Relaxed surfaces of Sr3P2O (P4/mbm)

Miller indices refer to the conventional cell with roughly a = 7.5 Å, c = 4.8 Å. A slab's termination, or an adsorbate's site, needn't be the most stable one. Unless it was free, the lattice is the bulk crystal's, which may come from another functional.

A (100) slab (4 O, 8 P and 12 Sr atoms), relaxed in r2SCAN+rVV10:
24
Lattice="4.768 0 0 0 7.5188 0 0 0 29.4327" pbc="T T F"
Sr 2.384 4.925 8.018
P 0 3.119 8.277
Sr 0 0.122 8.867
O 2.384 7.107 8.99
P 0 4.589 9.997
Sr 2.384 2.49 10.546
Sr 2.384 6.24 11.374
P 0 0.836 11.9
O 2.384 3.644 12.92
Sr 0 3.809 12.897
P 0 6.82 13.552
Sr 2.384 1.404 14.193
Sr 2.384 5.163 15.24
P 0 3.06 15.88
Sr 0 0.05 16.536
O 2.384 7.404 16.513
P 0 4.595 17.533
Sr 2.384 2.48 18.058
Sr 2.384 6.25 18.887
P 0 0.829 19.435
O 2.384 3.348 20.442
Sr 0 3.882 20.566
P 0 6.878 21.155
Sr 2.384 1.165 21.415

A (110) slab (4 O, 8 P and 12 Sr atoms), relaxed in r2SCAN+rVV10 with the first 8 atoms held:
24
Lattice="4.768 0 0 0 10.6332 0 0 0 26.0332" pbc="T T F"
P 0 7.975 11.48
Sr 2.384 2.658 12.306
Sr 0 0 13.017
O 2.384 0 13.017
Sr 0 5.317 13.017
O 2.384 5.317 13.017
Sr 2.384 7.975 13.727
P 0 2.658 14.553
Sr 0 10.353 7.669
O 2.384 0.314 7.859
Sr 2.384 2.478 8.661
P 0 7.861 9.246
P 0 3.834 10.106
Sr 2.384 9.815 10.324
P 0 1.555 10.376
Sr 2.384 6.107 10.392
Sr 2.384 0.79 15.641
Sr 2.384 4.498 15.71
P 0 6.871 15.657
P 0 9.151 15.927
P 0 2.544 16.788
Sr 2.384 7.795 17.372
O 2.384 5.631 18.174
Sr 0 5.036 18.364

A (210) slab (16 O, 32 P and 48 Sr atoms), relaxed in r2SCAN+rVV10 with the first 36 atoms held:
96
Lattice="9.536 0 0 0 16.8125 0 0 0 28.85" pbc="T T F"
P 0 4.689 12.294
P 4.768 4.689 12.294
P 0 9.023 12.555
P 4.768 9.023 12.555
Sr 0 1.681 12.91
O 2.384 1.681 12.91
Sr 4.768 1.681 12.91
O 7.152 1.681 12.91
P 0 11.152 13.265
P 4.768 11.152 13.265
P 0 15.486 13.527
P 4.768 15.486 13.527
Sr 2.384 13.284 13.976
Sr 7.152 13.284 13.976
Sr 2.384 3.978 14.425
Sr 7.152 3.978 14.425
Sr 0 6.725 14.592
O 2.384 6.725 14.592
Sr 4.768 6.725 14.592
O 7.152 6.725 14.592
Sr 2.384 9.472 14.758
Sr 7.152 9.472 14.758
Sr 2.384 0.167 15.207
Sr 7.152 0.167 15.207
P 0 14.776 15.656
P 4.768 14.776 15.656
P 0 2.298 15.918
P 4.768 2.298 15.918
Sr 0 11.769 16.273
O 2.384 11.769 16.273
Sr 4.768 11.769 16.273
O 7.152 11.769 16.273
P 0 4.427 16.628
P 4.768 4.427 16.628
P 0 8.761 16.889
P 4.768 8.761 16.889
Sr 4.942 2.962 7.839
Sr 9.362 2.962 7.839
O 7.152 3.717 7.807
O 2.384 3.109 7.872
Sr 2.384 0.564 8.034
Sr 2.384 5.736 8.403
Sr 7.152 5.996 8.418
Sr 2.384 13.363 8.632
Sr 7.152 13.452 8.588
P 0 11.509 8.99
P 4.768 11.509 8.99
P 0.093 15.688 8.985
P 4.675 15.688 8.985
Sr 0.053 8.603 9.392
Sr 4.715 8.603 9.392
O 2.384 7.808 9.541
O 7.152 8.061 9.688
P 0.067 0.916 9.972
P 4.701 0.916 9.972
P 4.782 5.09 10.073
P 9.522 5.09 10.073
Sr 2.384 3.019 10.716
Sr 7.152 3.056 10.731
Sr 7.152 10.68 10.922
Sr 2.384 10.844 11.073
O 7.152 13.6 11.138
Sr 4.784 13.446 11.201
Sr 9.52 13.446 11.201
Sr 7.152 16.142 11.223
O 2.384 13.428 11.285
Sr 2.384 16.078 11.422
Sr 2.384 6.892 11.887
Sr 7.152 6.925 11.898
Sr 7.152 6.533 17.295
Sr 2.384 6.547 17.455
Sr 2.384 14.096 17.843
Sr 4.773 0.058 17.932
Sr 9.531 0.058 17.932
Sr 7.152 14.12 17.853
O 2.384 16.656 18.012
O 7.152 16.655 18.02
Sr 2.384 2.768 18.158
Sr 7.152 2.864 18.309
Sr 7.152 10.381 18.412
Sr 2.384 10.262 18.555
P 4.84 8.246 19.079
P 9.464 8.246 19.079
O 2.384 4.961 19.218
P 4.771 12.464 19.242
P 9.533 12.464 19.242
O 7.152 5.337 19.574
Sr 0.152 4.843 19.878
Sr 4.616 4.843 19.878
P 0 14.451 19.915
P 4.768 14.451 19.915
P 4.781 1.891 20.227
P 9.523 1.891 20.227
Sr 2.384 0.014 20.521
Sr 7.152 16.805 20.53
Sr 7.152 7.329 20.648

A (210) slab (16 O, 32 P and 48 Sr atoms), relaxed in r2SCAN+rVV10 with the first 36 atoms held:
96
Lattice="9.536 0 0 0 16.8125 0 0 0 28.85" pbc="T T F"
P 0 4.689 12.294
P 4.768 4.689 12.294
P 0 9.023 12.555
P 4.768 9.023 12.555
Sr 0 1.681 12.91
O 2.384 1.681 12.91
Sr 4.768 1.681 12.91
O 7.152 1.681 12.91
P 0 11.152 13.265
P 4.768 11.152 13.265
P 0 15.486 13.527
P 4.768 15.486 13.527
Sr 2.384 13.284 13.976
Sr 7.152 13.284 13.976
Sr 2.384 3.978 14.425
Sr 7.152 3.978 14.425
Sr 0 6.725 14.592
O 2.384 6.725 14.592
Sr 4.768 6.725 14.592
O 7.152 6.725 14.592
Sr 2.384 9.472 14.758
Sr 7.152 9.472 14.758
Sr 2.384 0.167 15.207
Sr 7.152 0.167 15.207
P 0 14.776 15.656
P 4.768 14.776 15.656
P 0 2.298 15.918
P 4.768 2.298 15.918
Sr 0 11.769 16.273
O 2.384 11.769 16.273
Sr 4.768 11.769 16.273
O 7.152 11.769 16.273
P 0 4.427 16.628
P 4.768 4.427 16.628
P 0 8.761 16.889
P 4.768 8.761 16.889
Sr 4.929 3.005 7.847
Sr 9.375 3.005 7.847
O 2.384 3.119 7.906
O 7.152 3.71 7.91
Sr 2.384 0.586 8.035
Sr 2.384 5.779 8.383
Sr 7.152 6.019 8.408
Sr 2.384 13.382 8.645
Sr 7.152 13.469 8.599
P 0 11.524 8.994
P 4.768 11.524 8.994
P 0.096 15.7 8.995
P 4.672 15.7 8.995
Sr 0.054 8.609 9.381
Sr 4.714 8.609 9.381
O 2.384 7.849 9.538
O 7.152 8.086 9.69
P 0.069 0.93 9.968
P 4.699 0.93 9.968
P 0.001 5.148 10.085
P 4.767 5.148 10.085
Sr 2.384 3.048 10.709
Sr 7.152 3.09 10.704
Sr 7.152 10.659 10.92
Sr 2.384 10.835 11.072
O 7.152 13.623 11.139
Sr 4.786 13.448 11.21
Sr 9.518 13.448 11.21
Sr 7.152 16.163 11.224
O 2.384 13.441 11.282
Sr 2.384 16.092 11.426
Sr 2.384 6.893 11.871
Sr 7.152 6.926 11.891
Sr 7.152 6.534 17.292
Sr 2.384 6.547 17.452
Sr 2.384 14.087 17.849
Sr 4.773 0.054 17.929
Sr 9.531 0.054 17.929
Sr 7.152 14.112 17.857
O 2.384 16.662 17.998
O 7.152 16.659 18.006
Sr 2.384 2.765 18.154
Sr 7.152 2.858 18.302
Sr 7.152 10.383 18.419
Sr 2.384 10.265 18.561
P 4.841 8.236 19.075
P 9.463 8.236 19.075
O 2.384 4.957 19.215
P 4.771 12.459 19.241
P 9.533 12.459 19.241
O 7.152 5.331 19.573
Sr 0.15 4.842 19.867
Sr 4.618 4.842 19.867
P 0.001 14.454 19.905
P 4.767 14.454 19.905
P 4.782 1.884 20.22
P 9.522 1.884 20.22
Sr 2.384 -0.002 20.511
Sr 7.152 16.789 20.521
Sr 7.152 7.325 20.646

A (310) slab (10 O, 20 P and 30 Sr atoms), relaxed in r2SCAN+rVV10 with the first 16 atoms held:
60
Lattice="4.768 0 0 0 23.7765 0 0 0 26.2846" pbc="T T F"
Sr 2.384 12.206 11.318
P 0 4.94 11.452
P 0 6.948 12.455
Sr 2.384 23.459 12.589
Sr 2.384 19.574 12.824
P 0 17.331 12.957
Sr 0 2.378 13.142
O 2.384 2.378 13.142
Sr 0 14.266 13.142
O 2.384 14.266 13.142
P 0 11.201 13.327
Sr 2.384 8.957 13.46
Sr 2.384 5.073 13.696
P 0 21.584 13.829
P 0 23.591 14.833
Sr 2.384 16.326 14.967
P 0 20.675 7.89
Sr 0 4.858 8.032
Sr 2.384 9.885 8.217
Sr 2.384 14.159 8.153
Sr 0 17.106 8.223
P 0 7.938 8.264
O 2.384 16.582 8.411
P 0 1.478 8.518
Sr 2.384 22.927 8.494
O 2.384 4.72 8.692
P 0 12.229 8.811
Sr 2.384 19.459 9.106
Sr 2.384 6.687 10.018
P 0 14.191 10.019
Sr 2.384 2.966 10.264
P 0 0.726 10.536
Sr 0 9.5 10.736
O 2.384 9.803 10.741
Sr 0 21.442 10.766
O 2.384 21.434 10.764
P 0 18.37 10.979
Sr 2.384 16.148 11.115
Sr 2.384 12.384 15.17
P 0 10.161 15.306
Sr 0 7.089 15.519
O 2.384 7.098 15.521
O 2.384 18.729 15.544
Sr 0 19.032 15.549
P 0 4.029 15.749
Sr 2.384 1.79 16.021
P 0 14.341 16.266
Sr 2.384 21.845 16.267
Sr 2.384 9.073 17.179
P 0 16.303 17.474
O 2.384 0.036 17.592
P 0 3.277 17.767
Sr 2.384 5.605 17.791
O 2.384 11.95 17.873
P 0 20.593 18.021
Sr 0 11.426 18.062
Sr 2.384 14.373 18.132
Sr 2.384 18.647 18.068
Sr 0 23.673 18.253
P 0 7.857 18.395
